Relaxed point defects in ZnAl2GeN4 (I-42m)

Each is one defect in a periodic cell, named by the atoms that it adds and removes. Nearby atoms may have rearranged, and its site needn't be the most stable one. Unless it was free, the lattice is the bulk crystal's, which may come from another functional.

As in place of one Al atom (Al39AsGe20N80Zn20, charge +2), relaxed in r2SCAN:
160
Lattice="8.9233 4.4616 -8.7248 4.4616 -8.9233 -8.7248 -4.4616 8.9233 -8.7248" pbc="T T T"
N 7.881 3.422 -22.96
Zn 6.681 2.222 -21.8
Ge 8.879 4.439 -21.775
Zn 6.649 6.665 -21.767
N 7.878 1.049 -20.665
N 5.507 3.422 -20.661
N 7.871 5.521 -20.658
N 5.511 7.878 -20.668
Al 6.691 0.001 -19.63
Al 4.463 2.232 -19.63
Al 8.922 2.23 -19.629
Al 6.683 4.46 -19.611
Al 4.457 6.693 -19.622
Al 6.688 8.92 -19.621
N 7.739 -1.186 -18.596
N 5.645 1.188 -18.594
N 10.113 1.186 -18.598
N 3.266 3.286 -18.581
N 7.744 3.28 -18.596
N 5.642 5.648 -18.59
N 5.643 10.109 -18.596
Ge 11.13 -2.187 -17.484
Zn 4.475 -0.007 -17.459
Zn 8.911 0.009 -17.464
Ge 2.253 2.189 -17.483
Ge 6.698 2.231 -17.448
Zn 4.47 4.465 -17.438
Ge 6.692 6.693 -17.441
Zn 4.463 8.922 -17.447
N 7.738 -3.276 -16.305
N 12.246 -3.241 -16.278
N 1.18 -1.181 -16.301
N 5.641 -1.181 -16.302
N 10.113 -1.187 -16.3
N 3.272 1.189 -16.299
N 7.745 1.181 -16.303
N 1.138 3.243 -16.278
N 5.648 3.278 -16.304
N 3.265 5.637 -16.303
N 7.741 5.646 -16.301
N 5.64 7.739 -16.301
N 3.279 10.109 -16.299
Al 4.46 -2.229 -15.267
Al 8.911 -2.233 -15.269
Al 2.255 -0.024 -15.299
Al 6.693 0.001 -15.269
Al 11.129 0.025 -15.299
As -0.001 2.232 -15.266
Al 4.475 2.235 -15.269
Al 8.925 2.23 -15.267
Al 6.698 4.462 -15.267
Al 4.461 6.693 -15.266
Al 2.23 8.924 -15.265
Al 6.69 8.919 -15.266
Al 4.465 11.142 -15.266
Al 11.13 -4.484 -15.235
Al 2.254 4.487 -15.236
N 1.012 1.092 -14.257
N -1.013 3.37 -14.256
N 5.507 -3.408 -14.233
N 9.973 -3.409 -14.233
N 3.403 -1.035 -14.229
N 7.877 -1.047 -14.236
N 5.507 1.048 -14.237
N 9.981 1.036 -14.229
N 3.413 3.412 -14.234
N 7.879 3.411 -14.234
N 1.041 5.502 -14.236
N 5.508 5.507 -14.236
N 3.41 7.872 -14.231
N 1.049 9.976 -14.232
N 5.507 9.968 -14.229
Ge 4.462 -4.46 -13.093
Ge 8.913 -4.463 -13.083
Zn 2.232 -2.241 -13.091
Zn 6.691 -2.229 -13.089
Ge 4.469 0.002 -13.087
Ge 8.915 -0.001 -13.086
Zn 6.693 2.231 -13.092
Ge 4.472 4.467 -13.083
Zn 2.238 6.701 -13.074
Zn 6.693 6.695 -13.091
Ge 0 8.93 -13.086
Ge 4.459 8.919 -13.086
Zn 2.276 2.261 -13.048
Ge 0.043 4.485 -13.05
N 1.053 -1.035 -11.952
N -1.053 5.497 -11.951
N 5.511 -5.506 -11.943
N 3.417 -3.411 -11.942
N 7.877 -3.411 -11.938
N 5.509 -1.045 -11.94
N 3.411 1.047 -11.945
N 7.875 1.048 -11.941
N 1.054 3.403 -11.935
N 5.508 3.412 -11.939
N 3.415 5.503 -11.937
N 7.875 5.507 -11.943
N 1.044 7.876 -11.94
N 5.508 7.873 -11.938
N -1.048 9.977 -11.938
Al 4.462 -6.692 -10.93
Al 2.227 -4.452 -10.922
Al 6.688 -4.456 -10.913
Al 4.462 -2.226 -10.91
Al 2.235 0.006 -10.896
Al 6.692 0.002 -10.905
Al 0.001 2.232 -10.879
Al 4.465 2.232 -10.898
Al 8.922 2.229 -10.911
Al 2.24 4.464 -10.887
Al 6.697 4.458 -10.914
Al 0 6.696 -10.903
Al 4.459 6.693 -10.906
Al -2.228 8.916 -10.921
N 5.633 -7.744 -9.874
N 3.289 -5.639 -9.876
N 5.646 -3.28 -9.865
N 3.281 -1.183 -9.87
N 7.738 -1.181 -9.869
N 1.186 1.183 -9.866
N 5.645 1.184 -9.868
N -1.187 3.28 -9.867
N 3.281 3.277 -9.865
N 7.738 3.282 -9.865
N 1.179 5.645 -9.871
N 5.657 5.64 -9.858
N -1.189 7.741 -9.872
Zn 4.428 -4.415 -8.767
Zn -4.433 8.878 -8.764
Ge 2.226 -2.218 -8.726
Ge 6.691 -2.222 -8.722
Zn 0 0.001 -8.715
Zn 4.461 0.004 -8.718
Ge 2.231 2.233 -8.716
Ge 6.694 2.224 -8.723
Zn -0.004 4.464 -8.717
Zn 4.455 4.46 -8.717
Ge -2.226 6.683 -8.726
Ge 2.226 6.693 -8.724
N 3.281 -3.279 -7.577
N 1.187 -1.184 -7.572
N 5.644 -1.184 -7.573
N 3.282 1.188 -7.575
N 1.182 3.281 -7.577
N 5.658 3.289 -7.579
N -1.188 5.648 -7.572
Al 4.457 -2.217 -6.54
Al 2.232 0.006 -6.541
Al 0 2.233 -6.542
Al 4.462 2.234 -6.543
Al 2.226 4.465 -6.544
N 3.414 -1.044 -5.504
N 1.048 1.049 -5.508
N -1.048 3.415 -5.507
N 3.417 3.421 -5.513
Zn 2.227 -2.222 -4.364
Ge 0 0.001 -4.368
Zn 2.232 2.233 -4.371
N 1.044 -1.048 -3.217

As in place of one Al atom (Al39AsGe20N80Zn20), loosely relaxed in r2SCAN:
160
Lattice="8.9233 4.4616 -8.7248 4.4616 -8.9233 -8.7248 -4.4616 8.9233 -8.7248" pbc="T T T"
N 7.889 3.408 -22.964
Zn 6.696 2.223 -21.826
Zn 6.656 6.705 -21.78
N 7.877 1.044 -20.67
N 5.52 3.412 -20.682
N 7.891 5.497 -20.691
N 5.47 7.895 -20.641
Al 4.477 2.225 -19.655
Al 6.695 -0.004 -19.642
Al 8.917 2.209 -19.612
Al 6.696 4.464 -19.646
Al 4.447 6.697 -19.626
Al 6.681 8.933 -19.635
N 7.741 -1.186 -18.606
N 5.649 1.181 -18.609
N 10.105 1.17 -18.588
N 3.304 3.27 -18.621
N 7.733 3.28 -18.603
N 5.645 5.647 -18.608
N 5.638 10.111 -18.598
Zn 4.482 -0.006 -17.456
Zn 8.904 0.003 -17.457
Ge 2.269 2.207 -17.486
Ge 6.679 2.241 -17.46
Zn 4.457 4.465 -17.459
Ge 6.691 6.698 -17.463
Zn 4.462 8.925 -17.455
Ge 11.143 -2.203 -17.447
Zn 0.032 -0.01 -17.447
N 1.234 3.315 -16.396
N 7.747 -3.283 -16.303
N 12.22 -3.272 -16.31
N 1.203 -1.206 -16.314
N 5.662 -1.193 -16.313
N 10.09 -1.169 -16.302
N 3.293 1.172 -16.308
N 7.721 1.194 -16.315
N 5.634 3.284 -16.307
N 3.281 5.65 -16.304
N 7.734 5.652 -16.314
N 5.648 7.743 -16.31
N 3.282 10.106 -16.302
Al 4.505 -2.269 -15.28
Al 8.921 -2.226 -15.263
Al 2.32 -0.094 -15.286
Al 6.693 0.001 -15.272
Al 11.054 0.094 -15.268
Al 4.462 2.228 -15.268
Al 8.874 2.276 -15.282
Al 2.241 4.473 -15.263
Al 6.675 4.48 -15.278
Al 4.462 6.702 -15.274
Al 2.231 8.921 -15.273
Al 4.475 11.147 -15.274
Al 11.157 -4.465 -15.247
As 0.053 2.268 -15.127
N 5.534 -3.441 -14.233
N 9.972 -3.411 -14.233
N 3.488 -1.111 -14.232
N 7.873 -1.043 -14.232
N 5.511 1.048 -14.236
N 9.883 1.125 -14.229
N 3.409 3.409 -14.234
N 7.845 3.446 -14.234
N 1.03 5.499 -14.241
N 5.499 5.518 -14.236
N 3.414 7.879 -14.237
N 1.047 9.964 -14.24
N 5.52 9.968 -14.236
N 1.245 0.822 -14.134
N -1.319 3.643 -14.079
Ge 4.471 -4.47 -13.087
Ge 8.923 -4.463 -13.089
Zn 2.247 -2.237 -13.084
Zn 6.697 -2.234 -13.087
Ge 0.034 -0.066 -13.059
Ge 4.479 -0.013 -13.087
Ge 8.904 0.02 -13.082
Zn 2.246 2.213 -13.07
Zn 6.685 2.239 -13.087
Ge -0.055 4.513 -13.062
Ge 4.461 4.462 -13.089
Ge 8.911 4.471 -13.088
Zn 2.227 6.688 -13.098
Zn 6.692 6.697 -13.089
Ge -0.003 8.915 -13.097
Ge 4.465 8.924 -13.092
N 1.028 3.422 -11.968
N 5.513 -5.518 -11.937
N 3.426 -3.424 -11.937
N 7.877 -3.419 -11.941
N 1.06 -1.095 -11.895
N 5.522 -1.052 -11.933
N 3.437 1.033 -11.929
N 7.858 1.061 -11.93
N 5.508 3.423 -11.935
N 3.412 5.509 -11.947
N 7.871 5.517 -11.936
N -1.059 5.563 -11.893
N 1.05 7.876 -11.949
N 5.509 7.877 -11.943
N -1.044 9.964 -11.95
Al 4.463 -6.694 -10.903
Al 2.23 -4.46 -10.911
Al 6.696 -4.468 -10.907
Al 4.47 -2.233 -10.907
Al 2.241 -0.009 -10.903
Al 6.691 0.003 -10.896
Al -0.001 2.23 -10.927
Al 4.47 2.229 -10.904
Al 8.915 2.238 -10.903
Al 2.225 4.458 -10.922
Al 6.693 4.469 -10.899
Al 0.007 6.714 -10.888
Al 4.461 6.691 -10.913
Al -2.23 8.919 -10.917
N 5.649 -7.746 -9.878
N 3.275 -5.644 -9.873
N 5.65 -3.281 -9.874
N 3.287 -1.186 -9.87
N 7.731 -1.184 -9.86
N 1.185 1.187 -9.888
N 5.648 1.189 -9.859
N -1.187 3.277 -9.89
N 3.277 3.279 -9.881
N 7.742 3.29 -9.861
N 1.191 5.644 -9.878
N 5.645 5.653 -9.862
N -1.181 7.754 -9.865
Zn 4.436 -4.442 -8.741
Ge 2.22 -2.218 -8.734
Ge 6.685 -2.231 -8.722
Zn -0.006 0.012 -8.743
Zn 4.463 0.001 -8.721
Ge 2.232 2.228 -8.736
Ge 6.699 2.235 -8.719
Zn 0.007 4.45 -8.746
Zn 4.463 4.456 -8.725
Ge -2.217 6.677 -8.738
Ge 2.244 6.683 -8.733
N 3.257 -3.266 -7.587
N 1.168 -1.17 -7.59
N 5.64 -1.188 -7.574
N 3.277 1.185 -7.582
N 1.187 3.273 -7.588
N 5.654 3.285 -7.572
N -1.167 5.632 -7.59
Al -0.001 2.231 -6.553
Al 4.448 -2.234 -6.548
Al 2.224 0.002 -6.548
Al 4.466 2.227 -6.547
Al 2.244 4.445 -6.55
Al -2.222 4.459 -6.549
N 3.404 -1.05 -5.514
N 1.042 1.049 -5.512
N -1.043 3.412 -5.511
N 3.422 3.405 -5.51
Zn 2.211 -2.225 -4.359
Zn 2.233 2.227 -4.367
N 1.032 -1.037 -3.214

As in place of one Al atom (Al39AsGe20N80Zn20, charge +1, atomic moments summing to 0.8 μB), loosely relaxed in r2SCAN:
160
Lattice="8.9233 4.4616 -8.7248 4.4616 -8.9233 -8.7248 -4.4616 8.9233 -8.7248" pbc="T T T"
N 7.884 3.414 -22.961
Zn 6.686 2.222 -21.814
Ge 8.919 4.417 -21.778
Zn 6.652 6.687 -21.776
N 7.876 1.048 -20.669
N 5.51 3.415 -20.67
N 7.879 5.508 -20.675
N 5.492 7.884 -20.656
Al 6.693 0 -19.635
Al 4.467 2.227 -19.638
Al 8.917 2.22 -19.621
Al 6.687 4.46 -19.628
Al 4.452 6.693 -19.624
Al 6.684 8.925 -19.626
N 7.739 -1.185 -18.599
N 5.646 1.184 -18.599
N 10.107 1.181 -18.593
N 3.281 3.276 -18.596
N 7.737 3.279 -18.598
N 5.642 5.645 -18.598
N 5.641 10.107 -18.597
Ge 11.135 -2.198 -17.471
Zn 4.478 -0.006 -17.455
Zn 8.908 0.007 -17.46
Ge 2.256 2.199 -17.479
Ge 6.688 2.234 -17.452
Zn 8.919 4.468 -17.454
Ge 6.69 6.693 -17.452
Zn 4.462 8.921 -17.451
Zn 4.464 4.463 -17.446
N 7.743 -3.28 -16.303
N 12.22 -3.274 -16.315
N 1.192 -1.195 -16.307
N 5.651 -1.188 -16.305
N 10.103 -1.179 -16.302
N 3.281 1.181 -16.303
N 7.734 1.188 -16.306
N 1.179 3.28 -16.333
N 5.642 3.279 -16.303
N 3.272 5.641 -16.302
N 7.737 5.648 -16.306
N 5.644 7.739 -16.305
N 3.279 10.106 -16.301
Al 4.481 -2.252 -15.273
Al 8.915 -2.23 -15.266
Al 2.291 -0.061 -15.292
Al 6.693 0 -15.271
Al 11.088 0.064 -15.287
Al 4.469 2.23 -15.267
Al 8.901 2.253 -15.273
Al 6.687 4.47 -15.271
Al 4.462 6.695 -15.269
Al 2.23 8.922 -15.268
Al 4.468 11.143 -15.271
Al 11.14 -4.479 -15.245
As 0.007 2.237 -15.198
Al 2.246 4.479 -15.248
N 5.52 -3.426 -14.233
N 9.973 -3.411 -14.234
N 3.444 -1.075 -14.23
N 7.875 -1.046 -14.233
N 1.147 0.947 -14.185
N 5.509 1.046 -14.234
N 9.935 1.079 -14.228
N 3.412 3.411 -14.235
N 7.862 3.428 -14.232
N -1.173 3.523 -14.162
N 1.037 5.504 -14.236
N 5.504 5.512 -14.233
N 3.414 7.876 -14.235
N 1.046 9.969 -14.237
N 5.512 9.968 -14.233
Ge 4.466 -4.465 -13.089
Ge 8.918 -4.463 -13.084
Zn 2.238 -2.241 -13.086
Zn 6.692 -2.233 -13.087
Ge 4.471 -0.007 -13.085
Ge 8.91 0.008 -13.084
Zn 2.263 2.241 -13.057
Zn 6.688 2.234 -13.088
Ge -0.003 4.506 -13.051
Ge 4.467 4.464 -13.084
Ge 8.918 4.466 -13.089
Zn 2.235 6.699 -13.085
Zn 6.692 6.697 -13.088
Ge -0.002 8.922 -13.09
Ge 4.462 8.922 -13.089
N 5.511 -5.513 -11.939
N 3.421 -3.417 -11.94
N 7.874 -3.417 -11.938
N 1.055 -1.065 -11.924
N 5.514 -1.049 -11.936
N 3.423 1.042 -11.937
N 7.866 1.051 -11.936
N 1.041 3.415 -11.95
N 5.509 3.418 -11.937
N -1.056 5.531 -11.92
N 3.414 5.508 -11.942
N 7.873 5.512 -11.938
N 1.048 7.877 -11.944
N 5.508 7.877 -11.94
N -1.047 9.97 -11.943
Al 4.462 -6.693 -10.915
Al 2.227 -4.453 -10.917
Al 6.69 -4.463 -10.907
Al 4.464 -2.23 -10.907
Al 2.237 0 -10.901
Al 6.69 0 -10.899
Al -0.001 2.23 -10.904
Al 4.468 2.23 -10.901
Al 8.919 2.231 -10.908
Al 2.234 4.463 -10.903
Al 6.695 4.463 -10.906
Al 0.005 6.706 -10.895
Al 4.459 6.694 -10.909
Al -2.228 8.916 -10.917
N 5.642 -7.747 -9.875
N 3.28 -5.64 -9.876
N 5.644 -3.283 -9.866
N 3.282 -1.181 -9.871
N 7.733 -1.185 -9.864
N 1.184 1.185 -9.877
N 5.647 1.186 -9.863
N -1.187 3.276 -9.879
N 3.279 3.277 -9.873
N 7.739 3.282 -9.865
N 1.186 5.645 -9.873
N 5.648 5.647 -9.863
N -1.183 7.745 -9.867
Zn 4.429 -4.43 -8.751
Ge 2.223 -2.217 -8.732
Ge 6.687 -2.23 -8.721
Zn 4.461 0.003 -8.719
Ge 2.23 2.23 -8.726
Ge 6.695 2.228 -8.721
Zn 0.002 4.456 -8.733
Zn 4.457 4.457 -8.722
Ge -2.223 6.679 -8.733
Ge 2.235 6.689 -8.727
Zn -4.434 8.888 -8.748
N 3.268 -3.269 -7.581
N 1.178 -1.177 -7.582
N 5.643 -1.185 -7.575
N 3.277 1.186 -7.578
N 1.184 3.277 -7.582
N 5.652 3.284 -7.576
N -1.179 5.639 -7.583
Al 4.454 -2.223 -6.544
Al 2.227 0.004 -6.544
Al -0.001 2.232 -6.547
Al 4.461 2.229 -6.545
Al -2.228 4.458 -6.545
Al 2.235 4.455 -6.547
N 3.409 -1.047 -5.509
N 1.044 1.049 -5.51
N -1.046 3.414 -5.509
N 3.42 3.414 -5.51
Zn 2.22 -2.22 -4.359
Zn 2.233 2.23 -4.369
N 1.039 -1.043 -3.214

As in place of one Al atom (Al19AsGe10N40Zn10, charge +2), relaxed in HSE06:
80
Lattice="-4.4616 0 8.7248 -8.9233 4.4616 0 -6.6925 -6.6925 -4.3624" pbc="T T T"
N -7.827 -5.463 -3.19
N -9.959 -3.425 -3.212
Al -11.166 -4.467 -2.182
As -6.691 -4.464 -2.178
Al -13.364 -2.254 -2.211
Al -8.942 -2.209 -2.212
Al -11.141 0.003 -2.181
N -7.694 -3.326 -1.176
N -14.61 -1.137 -1.173
N -10.112 -5.648 -1.148
N -12.205 -3.265 -1.147
N -10.1 -1.199 -1.147
N -5.651 -1.197 -1.147
N -12.194 1.184 -1.144
N -7.734 1.191 -1.145
Zn -8.963 -4.494 0.032
Ge -15.656 -2.251 0.029
Ge -11.153 -2.231 -0.005
Ge -6.648 -2.214 0.03
Zn -13.342 0.03 0.037
Zn -8.919 0.006 -0.007
Zn -4.459 0.008 0.008
Ge -11.142 2.23 0.002
Ge -6.688 2.225 -0.004
N -14.567 -3.261 1.129
N -10.106 -3.276 1.134
N -16.664 -1.178 1.149
N -12.194 -1.187 1.135
N -7.738 -1.209 1.129
N -3.262 -1.18 1.141
N -10.105 1.186 1.142
N -5.652 1.184 1.143
N -7.736 3.276 1.144
N -5.641 -3.284 1.15
Al -11.16 -4.463 2.165
Al -17.852 -2.244 2.18
Al -13.385 -2.216 2.17
Al -8.928 -2.234 2.18
Al -4.449 -2.227 2.193
Al -15.613 0 2.197
Al -11.145 0.002 2.18
Al -6.695 -0.005 2.179
Al -2.252 -0.022 2.211
Al -8.918 2.221 2.18
N -9.977 -5.507 3.216
N -16.799 -3.417 3.218
N -12.335 -3.41 3.212
N -7.894 -3.419 3.233
N -9.963 -1.053 3.222
N -14.425 -1.044 3.221
N -5.507 -1.047 3.213
N -12.334 1.039 3.217
N -7.884 1.033 3.213
N -9.96 3.427 3.213
Ge -8.903 -4.504 4.335
Ge -13.404 -4.418 4.331
Zn -11.181 -2.19 4.324
Zn -15.614 -2.232 4.352
Zn -6.684 -2.23 4.367
Ge -13.383 0.007 4.361
Ge -8.922 0 4.363
Ge -4.471 -0.007 4.361
Zn -11.155 2.219 4.37
Zn -6.696 2.22 4.35
N -10.018 -3.463 5.539
N -7.889 -1.056 5.508
N -16.808 -1.04 5.513
N -12.335 -1.047 5.508
N -14.425 1.041 5.507
N -9.958 1.041 5.511
N -5.509 1.043 5.501
N -12.34 3.42 5.501
Al -11.154 0.009 6.544
Al -6.69 -0.004 6.534
Al -13.382 2.228 6.538
Al -8.922 2.231 6.541
Al -8.899 -2.212 6.574
N -5.65 -1.184 7.581
N -7.719 1.189 7.589
Zn -13.358 4.419 8.686

As in place of one Al atom (Al19AsGe10N40Zn10, charge +1, atomic moments summing to 0.7 μB), loosely relaxed in HSE06:
80
Lattice="-4.4616 0 8.7248 -8.9233 4.4616 0 -6.6925 -6.6925 -4.3624" pbc="T T T"
N -7.81 -5.464 -3.193
N -9.963 -3.419 -3.228
Al -11.135 -4.483 -2.189
Al -13.315 -2.305 -2.217
Al -8.996 -2.16 -2.215
Al -11.172 0.022 -2.19
As -6.667 -4.452 -2.075
N -5.665 -1.189 -1.151
N -7.742 1.183 -1.153
N -10.093 -5.659 -1.147
N -12.158 -3.305 -1.145
N -7.88 -3.149 -1.095
N -14.461 -1.313 -1.119
N -10.151 -1.154 -1.147
N -12.216 1.195 -1.145
Zn -8.956 -4.469 0.03
Ge -15.607 -2.281 0.024
Ge -11.153 -2.229 0
Ge -6.707 -2.187 0.023
Zn -13.361 0.004 0.024
Zn -8.933 0.007 -0.004
Zn -4.458 -0.003 -0.001
Ge -11.152 2.229 0
Ge -6.685 2.212 -0.016
N -5.661 -3.268 1.127
N -16.645 -1.192 1.126
N -12.194 -1.191 1.15
N -3.258 -1.173 1.143
N -10.112 1.189 1.145
N -5.64 1.182 1.139
N -7.723 3.255 1.131
N -14.556 -3.296 1.162
N -10.116 -3.268 1.155
N -7.747 -1.166 1.165
Al -11.155 -4.467 2.17
Al -17.838 -2.248 2.162
Al -13.381 -2.227 2.18
Al -8.932 -2.223 2.186
Al -4.462 -2.22 2.171
Al -15.617 0.003 2.173
Al -11.152 0.003 2.181
Al -6.69 0.012 2.188
Al -2.222 -0.016 2.205
Al -8.913 2.22 2.175
N -9.965 -5.52 3.199
N -16.799 -3.428 3.209
N -12.329 -3.416 3.213
N -7.89 -3.421 3.217
N -14.429 -1.037 3.205
N -9.97 -1.042 3.227
N -5.505 -1.041 3.211
N -7.878 1.044 3.224
N -12.346 1.052 3.202
N -9.951 3.413 3.213
Ge -8.91 -4.502 4.329
Ge -13.379 -4.429 4.348
Zn -15.612 -2.234 4.332
Zn -11.181 -2.2 4.338
Ge -13.395 0.021 4.345
Zn -6.695 -2.224 4.355
Ge -8.924 0.003 4.364
Ge -4.458 -0.009 4.358
Zn -11.153 2.218 4.359
Zn -6.68 2.221 4.36
N -9.999 -3.456 5.498
N -7.891 -1.053 5.511
N -16.801 -1.05 5.496
N -12.356 -1.029 5.49
N -9.962 1.041 5.512
N -5.499 1.032 5.505
N -14.439 1.05 5.499
N -12.337 3.41 5.5
Al -11.165 0.005 6.533
Al -6.687 -0.009 6.538
Al -13.387 2.228 6.536
Al -8.927 -2.217 6.561
Al -8.914 2.213 6.554
N -5.647 -1.189 7.585
N -7.71 1.181 7.598
Zn -13.35 4.43 8.699

As in place of one Al atom (Al19AsGe10N40Zn10), loosely relaxed in HSE06:
80
Lattice="-4.4616 0 8.7248 -8.9233 4.4616 0 -6.6925 -6.6925 -4.3624" pbc="T T T"
N -7.802 -5.468 -3.181
N -9.97 -3.413 -3.236
Al -11.11 -4.493 -2.192
Al -13.289 -2.338 -2.215
Al -9.034 -2.132 -2.194
Al -11.204 0.036 -2.2
As -6.607 -4.414 -2.011
N -5.681 -1.19 -1.16
N -7.747 1.173 -1.159
N -10.082 -5.669 -1.143
N -12.12 -3.335 -1.143
N -14.374 -1.44 -1.079
N -10.206 -1.11 -1.145
N -12.233 1.206 -1.146
N -8.027 -3.027 -1.014
Zn -13.36 -4.462 0.006
Zn -8.947 -4.442 0.023
Ge -15.571 -2.31 0.018
Ge -11.152 -2.227 0.005
Ge -6.761 -2.178 0.01
Zn -13.386 -0.026 0.004
Zn -8.945 -0.002 -0.004
Zn -4.464 -0.02 -0.007
Ge -11.159 2.23 -0.003
Ge -6.685 2.201 -0.024
N -5.673 -3.258 1.107
N -16.633 -1.207 1.108
N -3.256 -1.171 1.145
N -10.119 1.192 1.144
N -5.632 1.179 1.135
N -7.717 3.238 1.119
N -14.553 -3.324 1.195
N -10.13 -3.26 1.181
N -12.195 -1.195 1.164
N -7.747 -1.132 1.192
Al -17.829 -2.251 2.149
Al -15.613 0.002 2.145
Al -11.154 -4.468 2.178
Al -13.379 -2.239 2.189
Al -8.931 -2.212 2.185
Al -4.472 -2.219 2.155
Al -11.158 0.004 2.18
Al -6.685 0.025 2.196
Al -2.202 -0.012 2.204
Al -8.911 2.221 2.171
N -9.955 -5.527 3.187
N -16.802 -3.438 3.202
N -12.33 -3.426 3.223
N -7.872 -3.42 3.189
N -14.433 -1.036 3.195
N -9.97 -1.026 3.228
N -5.501 -1.036 3.21
N -12.356 1.056 3.195
N -7.871 1.059 3.231
N -9.95 3.395 3.216
Ge -8.899 -4.493 4.308
Zn -15.613 -2.239 4.32
Zn -11.176 -2.206 4.345
Zn -6.7 -2.22 4.342
Ge -13.406 0.023 4.337
Ge -13.365 -4.441 4.372
Zn -20.038 -2.247 4.355
Ge -8.92 0.013 4.363
Ge -4.449 -0.01 4.359
Zn -11.154 2.215 4.353
N -9.948 -3.422 5.43
N -16.8 -1.058 5.479
N -12.374 -1.023 5.48
N -7.883 -1.04 5.506
N -9.965 1.039 5.514
N -5.492 1.027 5.509
N -14.45 1.056 5.492
N -12.336 3.401 5.498
Al -8.937 -2.214 6.543
Al -11.176 -0.004 6.523
Al -6.681 -0.009 6.545
Al -13.39 2.225 6.535
Al -8.909 2.198 6.568
N -5.642 -1.191 7.587
N -7.706 1.169 7.612
